Relaxed surfaces of BaLaGaO4 (P212121)

Miller indices refer to the conventional cell with roughly a = 5.9 Å, b = 7.3 Å, c = 10.0 Å. A slab's termination, or an adsorbate's site, needn't be the most stable one. Unless it was free, the lattice is the bulk crystal's, which may come from another functional.

A (120) slab (16 Ba, 16 Ga, 16 La and 64 O atoms), relaxed in r2SCAN:
112
Lattice="10.0109 0 0 0 13.8779 0 0 0 28.0026" pbc="T T F"
O 8.013 8.31 7.473
O 7.05 1.407 7.961
Ba 9.213 3.098 8.173
Ba 5.756 9.762 8.329
O 8.897 11.251 8.348
Ga 5.847 2.636 8.42
O 6.59 4.263 8.433
Ga 9.001 9.398 8.58
La 7.855 13.197 8.717
La 7.248 6.56 8.757
O 1.657 3.695 8.933
O 5.015 7.309 9.134
O 4.444 2.333 9.447
O 0.612 9.037 9.38
O 3.232 10.695 9.406
O 9.745 0.886 9.508
O 5.892 12.168 9.473
O 9.17 5.306 9.679
O 7.707 9.148 9.997
La 2.928 8.46 10.115
La 2.123 1.724 10.226
Ga 0.888 4.801 10.205
Ba 0.873 11.594 10.237
Ga 4.213 11.947 10.315
Ba 4.357 4.996 10.368
O 3.059 13.414 10.492
O 1.934 6.176 10.816
O 5.124 9.46 10.986
O 6.89 6.306 11.14
O 8.114 13.097 11.065
Ga 9.238 0.711 11.333
Ba 5.757 0.847 11.341
O 0.369 3.324 11.282
Ga 5.861 7.84 11.499
Ba 9.364 7.858 11.479
La 7.086 10.889 11.629
La 8.136 4.267 11.826
O 4.77 12.001 12.117
O 0.77 0.278 12.219
O 2.058 9.03 12.185
O 5.757 3.605 12.322
O 4.311 7.108 12.314
O 8.153 1.812 12.362
O 3.235 1.96 12.372
O 9.407 10.553 12.493
O 9.825 5.709 12.937
O 6.945 8.547 12.901
La 2.975 13.439 13.118
Ga 4.253 3.184 13.308
La 2.118 6.657 13.265
Ga 0.902 9.924 13.359
Ba 0.88 2.735 13.746
O 3.033 4.55 13.694
Ba 4.315 9.847 13.667
O 5.335 0.431 13.81
O 1.918 11.339 13.946
O 6.923 11.332 14.057
O 0.329 8.362 14.193
O 8.039 4.243 14.309
Ba 5.886 6.058 14.257
Ba 9.32 12.824 14.335
Ga 5.907 12.747 14.643
La 7.124 2.136 14.738
Ga 9.259 5.609 14.695
La 7.98 9.232 14.884
O 1.94 0.246 15.101
O 4.82 3.084 15.065
O 4.401 12.118 15.51
O 8.241 6.833 15.631
O 3.148 6.981 15.641
O 9.317 1.685 15.688
O 0.752 5.188 15.68
O 5.776 8.515 15.783
O 7.063 13.641 15.817
O 9.776 10.67 15.886
La 3.131 4.526 16.176
La 2.081 11.782 16.374
Ba 4.358 0.936 16.524
Ga 0.855 0.954 16.504
O 5.374 5.469 16.72
Ba 0.751 7.946 16.661
Ga 4.233 8.082 16.669
O 1.884 2.487 16.863
O 3.109 9.574 16.937
O 0.119 13.211 17.016
O 6.939 2.617 17.187
O 8.065 9.257 17.511
Ba 9.363 3.798 17.634
Ga 9.219 10.724 17.688
Ga 5.893 3.992 17.797
La 7.128 7.069 17.777
Ba 5.879 11.077 17.765
La 7.934 0.334 17.888
O 2.701 13.523 18.006
O 4.165 3.487 18.324
O 4.74 7.907 18.495
O 0.886 10.503 18.53
O 9.449 6.46 18.556
O 8.237 11.977 18.596
O 5.618 13.634 18.622
O 0.01 1.484 18.868
O 6.663 5.098 19.07
La 2.242 2.233 19.246
La 2.85 9.474 19.286
Ga 3.996 13.273 19.422
O 1.584 4.53 19.57
Ga 0.842 6.157 19.582
O 3.891 11.42 19.655
Ba 0.751 12.909 19.674
Ba 4.207 5.695 19.829
O 2.045 7.386 20.041
O 3.008 0.484 20.53

A (101) slab (12 Ba, 12 Ga, 12 La and 48 O atoms), relaxed in r2SCAN:
84
Lattice="7.2637 0 0 0 11.6266 0 0 0 30.4011" pbc="T T F"
O 1.832 7.267 8.004
Ba 6.743 6.514 8.243
Ba 0.553 0.351 8.417
O 5.502 1.153 8.42
O 0.118 4.03 8.647
O 7.115 9.503 8.644
Ga 3.881 0.566 8.686
Ga 3.113 6.377 8.847
O 3.726 4.703 8.971
O 3.401 10.536 9.059
O 2.659 1.728 9.234
O 4.447 7.5 9.422
La 5.484 3.273 9.708
La 1.766 8.892 9.854
La 1.722 3.737 10.221
La 5.466 9.517 10.226
O 1.93 6.258 10.652
O 0.018 2.083 10.981
O 0.775 10.859 10.971
O 6.523 5.009 11.16
O 7.037 8.023 11.176
O 4.071 3.134 11.654
Ga 0.363 6.353 11.725
Ga 7.007 0.484 11.845
O 3.437 9.058 11.792
Ba 2.964 0.451 11.923
Ba 4.24 6.267 11.881
O 5.367 11.342 12.067
O 1.843 4.265 12.996
Ga 3.436 3.414 13.37
Ba 6.711 3.463 13.426
O 0.359 0.712 13.595
O 0.087 6.488 13.555
Ba 0.652 9.196 13.573
Ga 3.862 9.155 13.57
O 3.687 1.8 14.244
O 3.295 7.509 14.238
O 4.397 4.731 14.279
O 2.94 10.579 14.343
O 5.501 9.225 14.401
La 5.4 0.066 14.849
La 1.912 5.761 15.026
La 5.544 6.768 15.375
La 1.769 0.837 15.552
O 1.87 3.305 16
O 6.572 1.951 16.059
O 0.765 7.798 16.122
O 6.927 5.021 16.163
O 0.055 10.729 16.157
O 3.991 0.191 16.806
Ba 4.284 3.333 16.828
Ga 0.23 3.374 16.831
O 3.719 6.041 16.846
Ba 3.079 9.066 16.975
Ga 7.067 9.116 17.032
O 5.475 8.264 17.405
O 1.736 1.187 18.334
Ba 6.596 0.451 18.478
Ba 0.608 6.262 18.52
Ga 3.375 0.419 18.556
O 7.069 3.471 18.609
Ga 3.995 6.177 18.676
O 0.439 9.395 18.747
O 3.405 4.507 19.225
O 2.891 7.521 19.241
O 4.407 1.67 19.43
O 3.649 10.447 19.42
O 5.561 6.271 19.749
La 1.834 3.012 20.175
La 5.354 8.792 20.18
La 5.398 3.637 20.547
La 1.852 9.256 20.693
O 0.815 5.029 20.979
O 6.291 10.801 21.167
O 7.033 1.993 21.342
O 0.094 7.826 21.43
Ga 6.744 6.152 21.554
Ga 0.249 0.337 21.716
O 3.483 3.026 21.758
O 3.75 8.499 21.754
Ba 4.184 0.552 21.985
O 1.87 11.376 21.981
Ba 3.112 6.015 22.158
O 5.464 5.262 22.397

A (103) slab (16 Ba, 16 Ga, 16 La and 64 O atoms), relaxed in r2SCAN:
112
Lattice="7.2637 0 0 0 20.3677 0 0 0 27.2815" pbc="T T F"
O 7.103 14.858 8.241
O 1.001 19.66 8.179
O 0.181 4.81 8.345
O 6.102 9.625 8.277
O 1.583 11.307 8.48
O 3.235 15.446 8.804
La 5.641 3.672 8.922
La 1.551 13.603 8.932
O 3.734 5.209 8.975
Ba 6.827 7.378 9.045
Ba 0.477 17.279 9.001
Ba 3.751 10.227 9.071
Ba 3.122 0.101 9.209
Ga 0.008 10.66 9.178
Ga 7.109 0.127 9.285
O 2.045 8.118 9.323
O 0.033 1.995 9.395
O 5.476 19.634 9.373
Ga 3.849 16.943 9.524
Ga 3.19 6.786 9.649
La 1.72 3.845 9.706
La 5.484 14.226 9.708
O 6.684 12.315 9.82
O 3.896 2.554 10.228
O 5.464 16.73 10.252
O 2.801 18.088 10.381
O 3.529 12.861 10.512
O 4.501 7.607 10.645
O 0.074 9.731 10.906
O 6.571 4.422 10.975
O 0.807 14.662 10.992
O 1.936 5.88 11.149
O 0.376 20.043 11.077
La 5.5 18.809 11.695
O 3.346 10.254 11.844
La 1.849 8.487 11.858
O 3.696 0.201 11.978
Ga 3.458 2.028 12.002
Ga 0.354 5.411 12.13
Ga 3.915 12.031 12.109
O 1.93 3.073 12.167
Ba 4.299 5.282 12.236
Ba 0.557 12.099 12.249
O 5.46 14.497 12.238
Ba 6.862 1.924 12.273
Ba 3.029 15.342 12.279
Ga 7.045 15.449 12.304
O 0.094 17.267 12.372
O 7.04 7.142 12.465
La 5.532 9.03 12.49
La 1.803 19.086 12.651
O 5.422 11.544 13.086
O 3.982 17.812 13.281
O 4.499 2.718 13.391
O 3.713 7.661 13.499
O 2.922 12.875 13.462
O 0.081 4.64 13.783
O 6.554 19.794 13.819
O 0.867 9.583 13.89
O 0.35 14.857 14.001
O 1.79 0.757 14.195
La 5.435 13.582 14.63
La 1.9 3.271 14.791
O 3.408 5.16 14.817
O 3.726 15.401 14.909
Ba 4.189 0.202 15.032
Ba 0.667 7.019 15.045
Ba 3.23 10.377 15.009
Ga 3.413 17.22 14.977
Ba 6.661 17.327 15.003
O 1.829 18.172 15.043
O 5.562 9.229 15.114
Ga 0.283 0.27 15.172
Ga 3.986 6.89 15.152
Ga 7.09 10.273 15.279
O 0.064 12.1 15.304
O 6.978 2.047 15.437
La 5.481 3.814 15.424
La 1.869 13.86 15.587
O 5.567 6.421 16.133
O 4.008 12.626 16.204
O 2.939 7.879 16.307
O 4.439 18.007 16.289
O 3.706 2.57 16.375
O 0.87 4.694 16.637
O 7.161 19.807 16.77
O 6.432 14.581 16.901
O 1.832 15.939 17.03
O 0.264 9.747 17.053
O 3.052 20.353 17.462
Ga 6.821 5.515 17.633
La 5.352 8.456 17.575
La 1.852 18.443 17.574
Ga 0.217 15.726 17.758
O 3.665 10.307 17.886
O 1.845 13.035 17.909
O 5.677 4.183 17.959
Ga 3.477 12.174 17.996
Ga 3.64 1.642 18.103
Ba 6.754 12.2 18.073
Ba 0.119 2.074 18.21
Ba 3.195 4.923 18.236
O 0.102 7.092 18.306
Ba 4.109 15.39 18.281
La 5.183 19.066 18.349
La 2.009 8.63 18.359
O 6.867 17.223 18.478
O 5.214 0.994 18.802
O 3.813 7.491 18.937
O 2.471 2.676 19.005
O 3.471 17.811 19.041
O 4.632 13.009 19.103

A (012) slab (12 Ba, 12 Ga, 12 La and 48 O atoms), relaxed in r2SCAN:
84
Lattice="5.9126 0 0 0 17.6426 0 0 0 29.1836" pbc="T T F"
O 4.155 1.381 7.986
Ga 0.033 5.941 8.521
O 1.702 5.355 8.576
La 2.965 3.153 8.838
O 5.237 7.538 8.761
O 4.696 4.755 9.028
Ga 5.459 1.012 9.159
O 1.031 1.966 9.634
Ba 2.813 16.891 9.682
O 5.803 16.936 9.732
O 3.63 14.461 10.003
La 3.152 6.742 10.052
O 2.769 9.058 10.539
Ba 0.047 9.199 10.493
O 0.107 12.021 10.501
Ba 2.918 12.012 10.539
O 4.096 1.475 10.695
La 5.661 14.632 10.794
O 2.942 4.084 11.154
Ba 0.187 4.034 11.261
O 1.439 6.744 11.665
Ga 3.159 2.459 11.998
O 4.496 7.117 12.042
O 1.586 16.392 12.115
La 5.869 0.387 12.227
Ga 5.904 11.822 12.343
O 4.446 16.108 12.332
O 1.968 13.583 12.426
Ga 2.874 15.173 12.679
O 4.527 10.589 12.787
O 1.596 2.094 12.894
La 2.913 8.857 12.943
O 4.961 13.327 12.866
Ga 0.141 6.801 12.983
O 1.448 10.882 12.995
O 4.464 2.438 13.291
O 0.072 5.122 13.785
Ba 3.065 5.224 13.859
O 0.928 7.879 14.24
La 3.075 12.347 14.193
Ba 0.021 15.006 14.545
O 5.902 0.133 14.606
Ba 2.978 0.247 14.638
O 2.946 15.121 14.578
O 3.885 7.374 14.944
La 0.119 2.907 14.99
Ba 0.108 10.029 15.325
O 3.028 10.131 15.399
O 1.508 12.815 15.892
O 4.404 4.372 16.189
La 5.869 6.396 16.24
Ga 3.097 8.452 16.201
O 2.004 1.926 16.318
O 4.552 13.16 16.29
O 1.571 4.664 16.397
Ga 5.83 0.081 16.505
O 4.924 1.67 16.758
Ga 2.948 3.431 16.84
O 1.489 16.788 16.851
La 2.912 14.867 16.956
O 1.54 8.136 17.142
O 4.542 16.504 17.069
Ga 0.203 12.794 17.186
O 4.395 8.51 17.519
Ba 3.143 11.219 17.923
O 5.898 11.17 18.029
La 2.704 0.621 18.39
O 1.14 13.778 18.488
Ba 5.874 3.242 18.645
O 5.726 6.195 18.644
O 3.063 3.232 18.683
Ba 3.003 6.054 18.69
La 0.196 8.511 19.131
O 0.673 0.793 19.18
O 3.988 13.288 19.55
O 2.847 15.96 19.451
Ba 5.769 16.005 19.502
Ga 2.503 14.241 20.025
O 1.74 10.499 20.156
La 0.009 12.1 20.345
O 2.28 7.715 20.422
O 4.658 9.898 20.608
Ga 2.989 9.313 20.663
O 1.198 13.872 21.198

A (011) slab (8 Ba, 8 Ga, 8 La and 32 O atoms), relaxed in r2SCAN with the first 20 atoms held:
56
Lattice="5.9126 0 0 0 12.3685 0 0 0 27.5169" pbc="T T F"
Ga 2.872 6.946 11.607
La 3.042 3.722 12.015
La 5.826 9.88 11.978
Ba 0.057 1.204 12.299
O 2.966 1.242 12.434
Ga 3.041 11.766 12.598
Ba 5.856 6.102 13.232
O 2.947 6.218 13.311
O 1.504 11.17 13.422
O 1.428 3.686 13.738
O 4.384 11.244 13.779
O 4.46 3.761 14.095
O 5.903 8.712 14.206
Ba 2.9 8.828 14.285
Ga 0.084 3.165 14.919
O 0.01 1.319 15.083
Ba 3.013 1.358 15.217
La 2.87 5.05 15.539
La 0.086 11.208 15.502
Ga 5.828 7.984 15.909
O 4.064 11.952 8.291
Ba 2.854 4.835 8.482
O 0.126 4.857 8.474
O 3.624 7.127 8.717
Ba 2.794 9.401 9.263
O 5.74 9.512 9.31
Ga 5.384 11.293 9.278
La 5.686 6.975 9.639
La 2.822 0.901 9.75
Ga 5.796 3.789 9.947
O 4.346 2.579 10.05
O 0.835 11.952 10.298
O 1.348 2.751 10.407
O 1.973 5.58 10.76
O 3.89 11.308 10.983
O 4.932 5.044 11.066
O 4.438 7.948 11.504
O 1.589 8.327 11.451
O 1.482 6.982 16.013
O 4.545 6.604 16.066
O 0.933 3.622 16.534
O 1.976 9.886 16.451
O 4.929 9.35 16.757
O 4.305 12.179 17.11
O 3.791 2.978 17.219
O 1.389 12.351 17.467
Ga 2.84 11.141 17.57
La 5.778 1.66 17.767
La 2.73 7.955 17.878
Ga 2.427 3.637 18.239
O 2.784 5.418 18.207
Ba 5.75 5.529 18.253
O 0.668 7.804 18.8
O 3.083 10.073 19.043
Ba 5.81 10.095 19.035
O 1.107 2.978 19.226

A (100) slab (8 Ba, 8 Ga, 8 La and 32 O atoms), relaxed in r2SCAN with the first 22 atoms held:
56
Lattice="7.2637 0 0 0 10.0109 0 0 0 27.7256" pbc="T T F"
La 5.47 3 12.299
Ga 3.402 9.168 12.3
Ba 6.674 9.217 12.328
O 4.353 0.747 12.375
O 0.721 4.259 12.394
Ba 3.042 5.8 12.441
La 1.839 2.005 12.471
Ga 7.034 5.848 12.469
O 5.436 5.373 13.256
O 0.42 6.964 13.813
O 3.719 8.201 13.837
O 6.843 1.959 13.913
O 3.544 3.196 13.888
O 1.828 0.368 14.47
Ga 0.23 0.843 15.257
Ba 4.221 0.794 15.284
La 5.425 7.011 15.255
O 6.542 9.264 15.331
Ba 0.59 4.211 15.397
Ga 3.862 4.162 15.425
O 2.911 5.752 15.351
La 1.793 8.006 15.427
O 0.102 6.298 8.279
O 5.037 3 8.365
O 2.091 9.851 8.649
Ba 0.2 3.801 8.901
O 3.24 5.679 9.174
La 1.707 7.464 9.253
Ba 4.392 0.778 9.361
Ga 4.128 4.085 9.495
La 5.555 6.946 9.497
O 6.642 9.165 9.556
Ga 0.797 0.311 9.807
O 5.6 4.778 10.502
O 0.044 1.758 10.666
O 3.323 3.018 10.806
O 3.989 8.037 10.954
O 0.189 6.945 11.055
O 1.773 9.76 11.5
O 5.491 4.754 16.226
O 7.074 1.94 16.671
O 3.275 3.031 16.772
O 3.941 8.024 16.92
O 7.22 6.763 17.06
O 1.664 9.783 17.224
Ga 6.466 5.316 17.919
La 1.708 1.941 18.229
O 0.622 4.16 18.169
Ga 3.136 9.091 18.231
Ba 2.871 5.783 18.365
La 5.556 2.459 18.473
O 4.024 0.673 18.552
Ba 7.064 8.806 18.824
O 5.173 4.846 19.077
O 7.162 1.292 19.446
O 2.227 8.005 19.36

A (011) slab (8 Ba, 8 Ga, 8 La and 32 O atoms), relaxed in r2SCAN with the first 20 atoms held:
56
Lattice="5.9126 0 0 0 12.3685 0 0 0 27.1454" pbc="T T F"
Ga 0.084 11.267 11.794
O 0.01 9.422 11.958
Ba 3.013 9.461 12.092
La 2.87 0.784 12.413
La 0.086 6.942 12.377
Ga 5.828 3.719 12.784
O 4.485 2.434 12.913
O 1.453 2.75 13.095
O 2.085 5.623 13.347
O 0.871 11.821 13.366
O 5.042 5.041 13.798
O 3.827 11.212 13.779
O 4.409 7.915 14.051
O 1.528 8.231 14.232
Ga 2.872 6.946 14.361
La 5.826 9.88 14.732
La 3.042 3.722 14.769
Ba 0.057 1.204 15.053
O 2.966 1.242 15.188
Ga 3.041 11.766 15.351
O 3.781 1.123 7.808
O 4.638 7.166 8.121
O 1.363 3.434 8.319
Ga 2.965 2.61 8.508
La 0.016 5.305 8.72
O 4.239 3.856 8.917
La 3.082 11.818 9.085
Ba 0.171 9.061 9.243
O 3.111 9.437 9.24
Ga 3.307 7.568 9.313
O 1.591 6.942 9.713
Ba 5.835 1.927 9.922
O 2.691 1.77 10.256
O 1.279 11.653 10.447
O 4.253 7.166 10.888
O 4.432 11.852 10.998
O 0.125 4.551 11.123
Ba 2.93 4.559 11.134
O 3.081 6.113 16.022
Ba 5.886 6.106 16.012
O 1.476 11.181 16.147
O 1.297 3.499 16.258
O 4.235 11.379 16.698
O 5.648 8.895 16.889
Ba 2.879 8.737 17.223
O 4.547 3.722 17.432
Ga 0.35 3.097 17.832
O 0.155 1.227 17.905
Ba 3.127 1.603 17.902
La 0.126 11.215 18.061
O 1.283 6.809 18.228
La 2.973 5.36 18.425
Ga 0.009 8.055 18.638
O 4.319 7.231 18.826
O 1.681 3.499 19.024
O 0.825 9.541 19.337

A (101) slab (12 Ba, 12 Ga, 12 La and 48 O atoms), relaxed in r2SCAN:
84
Lattice="7.2637 0 0 0 11.6266 0 0 0 30.7152" pbc="T T F"
La 5.783 1.084 8.187
La 1.481 6.873 8.28
O 0.639 4.83 8.61
O 1.862 9.181 8.576
O 6.415 10.72 8.648
O 0.544 1.868 8.918
O 6.644 7.775 8.893
O 3.545 6.211 9.155
O 3.904 0.55 9.313
Ga 0.202 9.371 9.328
Ba 4.22 9.276 9.373
Ba 2.934 3.435 9.513
Ga 7.126 3.485 9.517
O 5.364 3.047 9.579
O 1.566 7.115 10.823
Ga 3.256 6.41 10.973
Ba 6.446 6.381 11.047
Ga 3.978 0.546 11.144
Ba 0.79 0.505 11.197
O 7.232 9.571 11.178
O 0.341 3.712 11.295
O 3.73 4.845 11.84
O 4.241 7.793 11.774
O 3.284 10.572 11.781
O 3.014 1.971 11.865
O 5.606 0.648 11.988
La 5.449 3.072 12.491
La 1.834 8.755 12.615
La 5.506 9.766 12.963
La 1.798 3.874 13.177
O 1.881 6.36 13.667
O 0.167 2.087 13.785
O 6.577 4.923 13.77
O 6.79 7.954 13.764
O 0.742 10.723 13.782
O 4.033 3.181 14.375
Ba 4.269 6.353 14.449
O 3.58 9.069 14.431
Ba 3.037 0.462 14.531
Ga 0.233 6.375 14.465
Ga 7.065 0.476 14.591
O 5.424 11.357 14.938
O 1.792 4.179 15.777
Ga 3.433 3.433 16.125
Ba 6.669 3.447 16.184
Ga 3.865 9.161 16.25
O 0.401 0.728 16.34
O 7.212 6.467 16.284
Ba 0.637 9.183 16.266
O 3.799 1.822 16.931
O 4.374 4.812 16.933
O 2.946 10.613 16.946
O 3.159 7.582 16.951
O 5.513 9.176 17.048
La 5.429 0.035 17.538
La 1.874 5.77 17.752
La 5.466 6.781 18.1
La 1.817 0.838 18.225
O 1.974 3.262 18.727
O 6.646 1.938 18.85
O 6.915 4.964 18.934
O 0.609 7.743 18.941
O 0.098 10.691 18.875
O 3.973 0.197 19.42
Ba 4.422 3.404 19.518
O 3.6 5.965 19.538
Ga 0.346 3.363 19.572
Ga 6.888 9.125 19.742
Ba 2.814 9.155 19.668
O 5.198 8.421 19.893
O 1.733 0.862 21.137
Ga 3.495 0.424 21.198
Ba 6.566 0.474 21.202
Ba 0.589 6.259 21.342
O 0.272 3.36 21.402
Ga 3.834 6.164 21.387
O 7.177 9.325 21.56
O 4.175 2.042 21.797
O 3.012 7.761 21.822
O 2.784 4.816 22.067
O 5.493 6.355 22.139
O 4.271 10.706 22.105
La 5.113 8.663 22.435
La 2.151 2.826 22.528

A (121) slab (16 Ba, 16 Ga, 16 La and 64 O atoms), relaxed in r2SCAN with the first 46 atoms held:
112
Lattice="11.6266 0 0 5.613 12.5073 0 0 0 27.4894" pbc="T T F"
Ga 3.489 0.468 11.636
O 9.104 6.535 11.678
Ga 9.389 0.082 11.926
O 12.17 3.504 11.869
O 7.772 11.712 11.903
La 3.074 3.836 12.063
O 3.149 6.196 12.06
Ba 6.326 6.126 12.218
La 5.792 10.184 12.186
Ba 6.461 1.972 12.268
La 9.743 4.221 12.394
La 12.462 10.622 12.443
Ga 15.053 7.977 12.532
O 10.561 8.987 12.649
O 9.439 1.744 12.722
O 14.992 10.914 12.693
O 7.51 8.686 12.804
Ga 9.154 7.828 12.991
O 3.767 1.494 13.167
Ba 12.217 1.367 13.284
O 13.439 8.47 13.274
O 11.3 5.895 13.545
O 4.975 4.173 13.676
O 4.758 8.135 13.813
O 7.243 0.188 13.935
O 8.026 4.124 14.011
Ba 9.075 11.035 14.272
O 2.097 3.75 14.368
Ga 12.109 4.612 14.593
O 6.097 10.68 14.635
O 9.163 7.649 14.825
O 10.778 3.349 14.86
Ga 6.382 4.227 14.883
La 11.693 7.98 15.019
O 11.769 10.34 15.017
La 8.799 1.821 15.142
Ba 3.454 6.117 15.224
Ba 14.945 10.271 15.175
La 3.843 2.259 15.399
La 6.737 8.366 15.35
Ga 12.046 12.122 15.489
O 1.941 0.624 15.605
O 6.373 2.551 15.65
O 6.432 5.889 15.678
O 10.517 0.323 15.76
Ga 6.147 11.973 15.947
O 7.737 4.358 8.209
O 16.194 12.443 8.305
O 14.023 8.068 8.398
Ba 3.448 2.634 8.522
O 8.294 8.283 8.495
Ba 9.46 2.159 8.809
O 12.215 2.342 8.802
Ga 12.34 8.472 8.756
O 9.332 12.297 8.878
O 10.954 7.457 9.101
Ga 6.654 8.448 9.112
O 6.127 2.065 9.171
La 8.896 6.056 9.21
La 11.527 12.362 9.208
Ba 15.065 10.512 9.318
La 0.924 0.082 9.356
Ga 6.551 3.855 9.511
La 3.726 6.485 9.624
O 6.084 6.824 9.563
O 12.195 10.04 9.675
O 6.257 10.078 9.696
O 13.665 4.808 9.778
O 10.479 4.449 9.931
Ga 12.18 3.708 9.998
O 4.835 4.368 10.109
Ba 9.322 9.854 10.242
O 2.748 1.846 10.685
O 13.584 12.468 10.723
O 7.633 4.072 11.018
O 4.165 8.548 10.967
O 16.72 12.409 11.22
Ba 12.073 6.717 11.383
O 10.74 12.091 11.465
O 4.75 0.129 16.005
O 12.245 5.585 16.195
Ba 9.244 5.421 16.252
O 13.738 8.241 16.352
O 8.199 9.973 16.453
O 13.321 12.351 16.827
O 9.351 2.496 17.231
Ba 11.924 2.684 17.198
O 4.286 4.579 17.218
O 4.874 7.948 17.36
O 10.709 8.075 17.456
O 7.696 7.481 17.669
Ga 9.02 8.779 17.694
O 3.374 1.998 17.929
Ga 14.775 8.435 17.897
O 6.098 11.93 17.853
La 8.898 12.046 17.948
La 6.096 5.905 18.051
La 9.651 0.08 18.164
Ba 6.317 1.757 18.258
Ga 3.178 3.719 18.32
O 15.012 10.258 18.312
La 12.108 6.224 18.489
Ba 12.183 10.141 18.471
O 7.445 4.242 18.676
O 10.401 4.606 18.688
Ga 9.068 3.353 18.905
O 10.853 12.125 18.914
O 13.315 4.276 18.992
Ba 6.174 9.667 18.962
O 8.704 9.914 19.105
O 13.721 7.696 19.18
O 8.92 1.676 19.668

A (111) slab (12 Ba, 12 Ga, 12 La and 48 O atoms), relaxed in r2SCAN with the first 30 atoms held:
84
Lattice="9.3659 0 0 3.7325 11.0111 0 0 0 28.1724" pbc="T T F"
Ba 3.345 5.688 11.935
O 9.318 0.59 12.069
O 4.648 8.391 12.287
La 9.895 3.066 12.363
O 3.192 2.896 12.623
Ba 6.091 1.59 12.676
Ba 6.055 10.847 12.691
La 11.797 9.464 12.803
O 5.716 5.71 12.912
O 9.299 9.635 12.9
O 7.811 3.852 13.147
Ba 8.943 6.823 13.273
O 10.713 4.796 13.996
Ga 6.459 4.604 14.185
O 11.842 7.635 14.296
O 7.433 0.31 14.446
O 1.02 1.868 14.508
O 4.152 0.642 14.632
La 5.139 7.549 14.595
Ga 8.575 9.934 14.568
O 7.223 8.656 14.678
O 4.32 9.916 14.838
Ga 9.169 0.576 15.007
La 3.237 2.96 14.983
O 5.735 3.145 15.049
Ga 2.132 6.016 15.152
O 3.868 5.418 15.316
O 7.149 5.775 15.446
Ba 8.979 3.779 16.103
O 9.318 9.692 16.238
O 3.609 2.631 8.16
O 8.293 10.605 8.278
La 4.377 4.805 8.382
O 6.663 4.362 8.474
Ba 6.066 1.632 8.617
Ba 9.795 3.571 8.638
La 2.579 0.491 8.715
O 9.412 0.452 8.695
O 9.919 7.872 8.871
O 2.265 5.525 9.123
Ba 3.002 8.72 9.064
O 4.931 6.75 9.823
Ga 10.322 6.518 10.009
La 8.762 9.401 10.186
O 6.148 9.665 10.191
Ga 8.667 0.78 10.347
O 1.747 2.29 10.37
O 7.995 2.518 10.476
O 4.781 3.841 10.526
O 11.015 10.517 10.496
La 6.983 4.934 10.686
O 4.314 0.886 10.777
Ga 3.523 2.544 10.817
O 9.442 5.096 10.841
Ga 5.817 7.977 10.875
O 7.537 7.351 11.168
O 10.997 7.589 11.412
La 6.068 1.108 16.346
O 10.308 6.479 16.486
Ba 11.688 8.916 16.589
O 8.576 1.082 16.813
La 8.07 7.385 16.934
Ba 6.168 10.648 16.912
O 1.928 3.938 17.144
O 5.593 7.73 17.063
O 4.126 1.943 17.392
Ba 5.212 4.938 17.524
O 7.791 5.315 18.223
Ga 2.674 2.761 18.317
Ga 4.766 8.121 18.611
O 7.497 9.249 18.609
O 4.067 9.746 18.626
O 10.155 8.022 18.732
O 6.395 0.114 18.824
Ga 9.246 9.555 18.751
O 1.621 1.406 18.887
La 11.123 5.821 18.88
La 8.847 0.819 19.089
O 3.905 6.691 19.15
O 3.612 3.794 19.492
Ga 8.254 4.328 19.643
O 7.382 2.764 19.733
Ba 5.016 1.925 20.168
O 9.785 4.74 20.372

A (110) slab (12 Ba, 12 Ga, 12 La and 48 O atoms), relaxed in r2SCAN:
84
Lattice="9.3659 0 0 0 10.0109 0 0 0 29.7186" pbc="T T F"
O 7.62 7.795 7.991
La 0.546 6.943 8.205
O 2.809 6.48 8.351
O 9.134 4.812 8.861
Ba 6.133 5.771 8.861
Ga 6.858 9.067 8.963
O 1.12 9.056 9.069
O 3.73 0.206 9.427
O 7.351 0.636 9.581
Ga 1.992 0.511 9.686
Ba 2.34 4.249 9.694
O 1.064 1.98 10.137
La 8.161 2.972 10.148
La 3.297 7.866 10.135
O 5.822 8.18 10.188
O 5.776 3.272 10.266
O 1.063 6.809 10.609
O 4.281 5.761 10.943
O 7.362 5.481 11.042
Ba 5.192 0.87 11.344
Ba 8.993 9.178 11.334
Ga 9.114 5.832 11.416
Ga 4.984 4.19 11.638
O 2.038 9.877 11.76
O 0.575 4.27 11.967
O 3.531 3.132 12.215
O 8.191 1.998 12.293
La 6.12 7.075 12.507
La 1.412 2.123 12.715
O 3.981 8.06 12.743
O 8.772 6.944 12.908
O 6.884 9.361 13.203
O 5.582 4.709 13.306
Ba 2.373 5.862 13.403
Ga 2.736 9.251 13.398
Ga 7.73 0.91 13.736
O 0.105 0.354 14.109
O 3.372 0.815 14.118
Ba 7.967 4.307 14.171
La 4.363 3.026 14.723
O 6.615 1.932 14.771
O 2 8.269 14.805
O 1.836 3.263 14.914
O 6.587 6.937 14.948
La 8.839 8.031 14.996
Ba 5.235 9.313 15.548
O 3.732 5.359 15.61
O 0.464 5.821 15.6
Ga 5.472 5.915 15.982
Ba 1.463 0.857 16.316
Ga 1.1 4.246 16.321
O 7.62 9.715 16.412
O 6.318 4.355 16.516
O 4.43 1.938 16.811
O 9.221 3.054 16.976
La 2.424 7.129 17.003
La 7.082 2.07 17.212
O 5.011 7.004 17.425
O 0.305 8.137 17.504
O 3.261 9.276 17.752
O 1.798 4.872 17.959
Ga 8.218 9.195 18.081
Ga 4.088 0.826 18.303
Ba 4.209 4.173 18.385
Ba 8.01 5.875 18.375
O 5.84 0.476 18.677
O 8.921 0.755 18.775
O 2.773 1.803 19.11
O 7.38 3.174 19.53
O 7.426 8.278 19.452
La 0.54 2.86 19.583
O 2.772 6.985 19.582
La 5.041 7.977 19.571
Ga 1.844 5.517 20.033
Ba 1.496 9.254 20.025
O 5.851 5.641 20.137
O 0.106 5.212 20.292
O 2.716 4.051 20.65
Ga 6.344 4.062 20.755
Ba 7.069 0.765 20.858
O 4.069 9.818 20.858
O 1.027 1.475 21.367
La 3.29 1.938 21.513
O 5.582 2.79 21.728
